Relaxed structures: P6/mmm TaB2(10-11) on P63/mmc MnAs(10-11)

6 cells of TaB2(10-11) on 3 of MnAs(10-11), with [2-1-1-3] along [1-10-1]; the film is strained by −2.1% and −4.8% in the plane and +1.2% along its normal. The learned potential PET-MAD placed the film on the substrate, for up to three pairs of terminations. DFT then relaxed up to 6 Å on each side of the interface, with the rest of the substrate held and the rest of the film rigid, and the same atoms of each slab alone.

The interface (30 As, 72 B, 30 Mn and 36 Ta atoms), relaxed in r2SCAN+rVV10:
168
Lattice="-5.604 -6.5419 0 5.604 -6.5419 0 0 0 40.32" pbc="T T F"
As 0 -12.241 7.388
As -1.868 -5.699 7.388
As 1.868 -5.699 7.388
Mn -1.868 -10.472 7.622
Mn 1.868 -10.472 7.622
Mn 0 -3.93 7.622
As -3.736 -8.703 7.857
As 0 -8.703 7.857
As 3.736 -8.703 7.857
Mn -3.736 -6.401 9.028
Mn 0 -6.401 9.028
Mn 3.736 -6.401 9.028
As -1.868 -10.64 10.2
As 1.868 -10.64 10.2
As 0 -4.098 10.2
Mn 0 -8.872 10.434
Mn -1.868 -2.33 10.434
Mn 1.868 -2.33 10.434
As -1.868 -7.103 10.669
As 1.868 -7.103 10.669
As 0 -0.561 10.669
Mn 0 -11.342 11.841
Mn -1.868 -4.801 11.841
Mn 1.868 -4.801 11.841
As 0 -9.04 13.012
As -1.868 -2.498 13.012
As 1.868 -2.498 13.012
Mn -1.868 -7.271 13.247
Mn 1.868 -7.271 13.247
Mn 0 -0.73 13.247
As -3.736 -5.503 13.481
As 0 -5.503 13.481
As 3.736 -5.503 13.481
Mn -1.868 -9.742 14.653
Mn 1.868 -9.742 14.653
Mn 0 -3.2 14.653
As -1.85 -7.45 15.824
As 0.013 -0.926 15.827
As 1.875 -7.471 15.853
Mn -3.729 -5.689 15.948
Mn 3.762 -5.697 15.962
Mn 0.001 -5.689 16.104
As 0.008 -10.444 16.241
As 1.863 -3.955 16.346
As -1.863 -3.907 16.349
Mn -3.746 -8.187 17.449
Mn 0.033 -8.166 17.535
Mn 3.746 -8.16 17.549
As 3.789 -5.798 18.43
As -3.786 -5.727 18.416
Mn -0.108 -10.615 18.812
As -0.026 -5.933 18.807
As -1.912 -8.96 19.068
Mn -1.786 -4.112 19.074
Mn 1.857 -4.132 19.128
As 1.744 -9.163 19.348
As 0.049 -2.269 19.296
Mn 2.094 -6.815 19.75
Mn 0.053 -12.958 19.977
Mn -2.261 -6.74 19.964
B 2.793 -5.082 21.071
B 1.667 -8.255 21.431
B -1.138 -11.543 21.468
B -3.926 -6.103 21.517
B -1.156 -2.852 21.536
B 1.655 -3.917 21.577
B -1.115 -7.162 21.679
Ta -1.958 -9.393 21.828
Ta 0.87 -10.433 21.9
Ta 0.829 -1.752 21.93
Ta 3.646 -7.132 22.008
Ta 0.888 -6.058 22.009
Ta -1.938 -4.973 22.005
B 2.875 -9.319 22.138
B 0.079 -8.262 22.121
B 0.065 -3.912 22.123
B 0.056 -12.605 22.158
B -2.737 -7.183 22.179
B -0.309 -9.291 23.591
B -3.113 -8.213 23.621
B -3.124 -3.811 23.633
B -0.305 -0.564 23.634
B 2.495 -6.008 23.689
B -0.306 -4.902 23.675
Ta -1.101 -11.453 24.008
Ta 1.688 -8.18 24.031
Ta -1.113 -7.089 24.032
Ta -3.91 -6.004 23.989
Ta 1.698 -3.817 24.028
Ta -1.114 -2.727 24.039
B 0.894 -10.339 24.329
B -1.904 -9.274 24.299
B 0.903 -1.619 24.344
B 3.702 -7.065 24.365
B 0.899 -5.976 24.374
B -1.909 -4.88 24.363
B 0.518 -11.381 25.733
B -2.272 -10.291 25.747
B 0.533 -2.664 25.745
B 3.329 -8.111 25.76
B 0.523 -7.021 25.762
B -2.283 -5.929 25.751
Ta -0.27 -9.181 26.119
Ta -3.066 -8.091 26.125
Ta 2.539 -5.91 26.135
Ta -0.273 -4.821 26.14
Ta -3.076 -3.73 26.129
Ta -0.264 -0.457 26.126
B -1.066 -11.341 26.474
B 1.736 -8.07 26.474
B -1.066 -6.98 26.474
B -3.868 -5.89 26.474
B 1.736 -3.709 26.474
B -1.066 -2.619 26.474
B 1.366 -9.073 27.872
B -1.436 -7.983 27.872
B -4.238 -6.893 27.872
B 4.168 -5.802 27.872
B 1.366 -4.712 27.872
B -1.436 -3.622 27.872
Ta 0.574 -11.239 28.227
Ta -2.228 -10.149 28.227
Ta 3.376 -7.968 28.227
Ta 0.574 -6.878 28.227
Ta -2.228 -5.788 28.227
Ta 0.574 -2.517 28.227
B -0.219 -9.042 28.571
B -3.021 -7.951 28.571
B 2.583 -5.771 28.571
B -0.219 -4.681 28.571
B -3.021 -3.59 28.571
B -0.219 -0.319 28.571
B -0.597 -10.085 29.973
B -3.399 -8.995 29.973
B 2.205 -6.814 29.973
B -0.597 -5.724 29.973
B -3.399 -4.634 29.973
B -0.597 -1.363 29.973
Ta 1.413 -8.98 30.308
Ta -1.389 -7.89 30.308
Ta -4.191 -6.8 30.308
Ta 4.215 -5.709 30.308
Ta 1.413 -4.619 30.308
Ta -1.389 -3.529 30.308
B 0.609 -11.169 30.649
B -2.193 -10.078 30.649
B 3.411 -7.898 30.649
B 0.609 -6.808 30.649
B -2.193 -5.717 30.649
B 0.609 -2.446 30.649
Ta -0.557 -9.999 32.296
Ta -3.359 -8.909 32.296
Ta 2.245 -6.728 32.296
Ta -0.557 -5.638 32.296
Ta -3.359 -4.548 32.296
Ta -0.557 -1.277 32.296
B 0.247 -12.162 32.544
B 3.049 -8.891 32.544
B 0.247 -7.801 32.544
B -2.555 -6.711 32.544
B 3.049 -4.53 32.544
B 0.247 -3.44 32.544
B 1.423 -8.945 32.757
B -1.379 -7.855 32.757
B -4.181 -6.764 32.757
B 4.225 -5.674 32.757
B 1.423 -4.584 32.757
B -1.379 -3.493 32.757

The strained slab of P6/mmm TaB2(10-11) alone (72 B and 36 Ta atoms), relaxed in r2SCAN+rVV10:
108
Lattice="-5.604 -6.5419 0 5.604 -6.5419 0 0 0 25.6" pbc="T T F"
B 1.559 -8.402 7.177
B -1.242 -7.312 7.177
B -4.044 -6.221 7.177
B 4.362 -5.131 7.177
B 1.56 -4.041 7.177
B -1.242 -2.95 7.177
B -0.057 -12.797 7.374
B 2.745 -9.526 7.375
B -0.057 -8.436 7.377
B -2.859 -7.345 7.377
B 2.745 -5.165 7.374
B -0.057 -4.074 7.375
Ta 0.743 -10.603 7.637
Ta -2.059 -9.513 7.637
Ta 3.545 -7.332 7.636
Ta 0.743 -6.241 7.637
Ta -2.059 -5.151 7.637
Ta 0.743 -1.88 7.637
B -0.435 -9.455 9.303
B -3.237 -8.365 9.303
B 2.367 -6.184 9.303
B -0.435 -5.094 9.303
B -3.237 -4.003 9.303
B -0.435 -0.733 9.303
Ta 1.563 -8.369 9.645
Ta -1.239 -7.278 9.645
Ta -4.041 -6.188 9.645
Ta 4.365 -5.098 9.645
Ta 1.563 -4.008 9.645
Ta -1.239 -2.917 9.645
B 0.767 -10.535 9.977
B -2.035 -9.445 9.977
B 3.569 -7.264 9.977
B 0.767 -6.174 9.977
B -2.035 -5.083 9.977
B 0.767 -1.812 9.977
B 0.387 -11.582 11.374
B 3.189 -8.311 11.374
B 0.387 -7.221 11.374
B -2.415 -6.131 11.374
B 3.189 -3.95 11.374
B 0.387 -2.86 11.374
Ta -0.401 -9.383 11.756
Ta -3.203 -8.293 11.756
Ta 2.401 -6.112 11.756
Ta -0.401 -5.022 11.756
Ta -3.203 -3.932 11.756
Ta -0.401 -0.661 11.756
B -1.201 -11.539 12.103
B 1.601 -8.268 12.103
B -1.201 -7.178 12.103
B -4.003 -6.088 12.103
B 1.601 -3.907 12.103
B -1.201 -2.817 12.103
B 1.231 -9.271 13.501
B -1.571 -8.181 13.501
B -4.373 -7.091 13.501
B 4.033 -6 13.501
B 1.231 -4.91 13.501
B -1.571 -3.82 13.501
Ta 0.439 -11.438 13.855
Ta 3.241 -8.167 13.855
Ta 0.439 -7.076 13.855
Ta -2.363 -5.986 13.855
Ta 3.241 -3.805 13.855
Ta 0.439 -2.715 13.855
B -0.354 -9.24 14.2
B -3.156 -8.149 14.2
B 2.448 -5.969 14.2
B -0.354 -4.879 14.2
B -3.156 -3.788 14.2
B -0.354 -0.517 14.2
B -0.732 -10.284 15.601
B 2.07 -7.013 15.601
B -0.732 -5.922 15.601
B -3.534 -4.832 15.601
B 2.07 -2.651 15.601
B -0.732 -1.561 15.601
Ta 1.278 -9.179 15.937
Ta -1.524 -8.088 15.937
Ta -4.326 -6.998 15.937
Ta 4.08 -5.908 15.937
Ta 1.278 -4.817 15.937
Ta -1.524 -3.727 15.937
B 0.474 -11.367 16.277
B -2.328 -10.277 16.277
B 3.276 -8.096 16.277
B 0.474 -7.006 16.277
B -2.328 -5.915 16.277
B 0.474 -2.644 16.277
Ta -0.692 -10.197 17.925
Ta 2.11 -6.926 17.925
Ta -0.692 -5.836 17.925
Ta -3.494 -4.746 17.925
Ta 2.11 -2.565 17.925
Ta -0.692 -1.475 17.925
B 0.112 -12.36 18.173
B 2.914 -9.089 18.173
B 0.112 -7.999 18.173
B -2.69 -6.909 18.173
B 2.914 -4.728 18.173
B 0.112 -3.638 18.173
B 1.288 -9.143 18.386
B -1.514 -8.053 18.386
B -4.316 -6.963 18.386
B 4.09 -5.872 18.386
B 1.288 -4.782 18.386
B -1.514 -3.692 18.386

The interface (30 As, 72 B, 30 Mn and 36 Ta atoms), relaxed in r2SCAN+rVV10:
168
Lattice="-5.604 -6.5419 0 5.604 -6.5419 0 0 0 40.32" pbc="T T F"
Mn -1.868 -8.001 7.206
Mn 1.868 -8.001 7.206
Mn 0 -1.459 7.206
As 0 -12.241 8.378
As -1.868 -5.699 8.378
As 1.868 -5.699 8.378
Mn -1.868 -10.472 8.612
Mn 1.868 -10.472 8.612
Mn 0 -3.93 8.612
As -3.736 -8.703 8.847
As 0 -8.703 8.847
As 3.736 -8.703 8.847
Mn -3.736 -6.401 10.018
Mn 0 -6.401 10.018
Mn 3.736 -6.401 10.018
As -1.868 -10.64 11.19
As 1.868 -10.64 11.19
As 0 -4.098 11.19
Mn 0 -8.872 11.424
Mn -1.868 -2.33 11.424
Mn 1.868 -2.33 11.424
As -1.868 -7.103 11.659
As 1.868 -7.103 11.659
As 0 -0.561 11.659
Mn 0 -11.342 12.83
Mn -1.868 -4.801 12.83
Mn 1.868 -4.801 12.83
As 0 -9.04 14.002
As -1.868 -2.498 14.002
As 1.868 -2.498 14.002
Mn -1.868 -7.271 14.236
Mn 1.868 -7.271 14.236
Mn 0 -0.73 14.236
As -3.736 -5.503 14.471
As 0 -5.503 14.471
As 3.736 -5.503 14.471
Mn -1.863 -9.754 15.63
Mn -0.003 -3.22 15.632
Mn 1.838 -9.754 15.656
As -1.901 -7.452 16.811
As 1.858 -7.46 16.83
As -0.017 -0.914 16.799
Mn -3.768 -5.674 17.093
Mn -0.012 -5.706 17.061
Mn 3.731 -5.704 17.072
As 1.871 -3.962 17.247
As -0.044 -10.464 17.322
As -1.882 -3.967 17.267
Mn -3.776 -8.208 18.401
Mn 3.752 -8.228 18.394
Mn -0.082 -8.162 18.472
As -3.77 -5.995 19.646
Mn 1.896 -4.433 19.722
Mn 0.055 -10.797 19.849
As 3.86 -6.095 19.804
As -0.119 -5.913 19.766
Mn -2.014 -4.268 19.768
As 0.019 -2.693 19.882
As 1.944 -8.871 19.954
As -2.134 -9.022 20.187
B 0.115 -6.751 21.91
B 2.917 -5.631 21.867
B -2.685 -3.458 21.931
B 0.094 -2.328 21.91
B -2.681 -7.833 21.955
B 0.106 -11.088 22.055
Ta -3.489 -5.674 22.341
Ta 2.098 -7.864 22.445
Ta 4.892 -6.734 22.419
Ta -0.679 -4.587 22.383
Ta 2.133 -3.495 22.441
Ta -0.669 -8.949 22.45
B -4.284 -7.841 22.532
B -1.47 -6.77 22.548
B 1.338 -5.693 22.535
B -1.494 -11.135 22.615
B 1.338 -10.043 22.617
B -1.48 -2.392 22.577
B -1.85 -5.748 24.049
B -1.857 -10.117 24.095
B 0.965 -9.019 24.111
B 3.756 -7.928 24.081
B -4.648 -6.843 24.06
B 0.952 -4.673 24.074
Ta 0.16 -11.219 24.464
Ta -2.645 -7.935 24.456
Ta 0.154 -6.85 24.485
Ta 2.953 -5.763 24.491
Ta -2.637 -3.585 24.469
Ta 0.159 -2.493 24.46
B -0.638 -9.062 24.809
B 2.168 -7.967 24.824
B 4.97 -6.878 24.806
B -3.438 -5.786 24.79
B -0.637 -4.699 24.791
B 2.157 -3.607 24.809
B -1.015 -8.017 26.199
B 1.791 -6.929 26.212
B 4.595 -5.839 26.198
B -3.812 -4.749 26.196
B -1.009 -3.657 26.195
B 1.787 -2.564 26.196
Ta -1.803 -10.219 26.581
Ta 1.002 -9.133 26.585
Ta 3.803 -8.042 26.577
Ta -4.604 -6.947 26.575
Ta -1.807 -5.859 26.57
Ta 0.997 -4.769 26.585
B 0.2 -11.332 26.922
B -2.602 -8.061 26.922
B 0.2 -6.97 26.922
B 3.002 -5.88 26.922
B -2.602 -3.699 26.922
B 0.2 -2.609 26.922
B -0.17 -10.329 28.319
B 2.632 -9.238 28.319
B -2.972 -7.058 28.319
B -0.17 -5.967 28.319
B 2.632 -4.877 28.319
B -0.17 -1.606 28.319
Ta -0.962 -8.162 28.674
Ta 1.84 -7.072 28.674
Ta 4.642 -5.982 28.674
Ta -3.764 -4.891 28.674
Ta -0.962 -3.801 28.674
Ta 1.84 -2.711 28.674
B -1.755 -10.36 29.018
B 1.047 -9.27 29.018
B 3.849 -8.18 29.018
B -4.557 -7.089 29.018
B -1.755 -5.999 29.018
B 1.047 -4.909 29.018
B -2.133 -9.316 30.42
B 0.668 -8.226 30.42
B 3.47 -7.136 30.42
B -4.936 -6.045 30.42
B -2.134 -4.955 30.42
B 0.668 -3.865 30.42
Ta -0.123 -10.421 30.755
Ta 2.679 -9.331 30.755
Ta -2.925 -7.15 30.755
Ta -0.123 -6.06 30.755
Ta 2.679 -4.97 30.755
Ta -0.123 -1.699 30.755
B -0.928 -8.233 31.096
B 1.874 -7.143 31.096
B 4.676 -6.052 31.096
B -3.73 -4.962 31.096
B -0.928 -3.872 31.096
B 1.874 -2.781 31.096
Ta -2.093 -9.403 32.743
Ta 0.709 -8.312 32.743
Ta 3.511 -7.222 32.743
Ta -4.895 -6.132 32.743
Ta -2.093 -5.041 32.743
Ta 0.709 -3.951 32.743
B 1.513 -10.511 32.991
B -1.289 -7.24 32.991
B 1.513 -6.149 32.991
B 4.315 -5.059 32.991
B -1.289 -2.878 32.991
B 1.513 -1.788 32.991
B -0.113 -10.457 33.204
B 2.689 -9.367 33.204
B -2.915 -7.186 33.204
B -0.113 -6.096 33.204
B 2.689 -5.005 33.204
B -0.113 -1.734 33.204
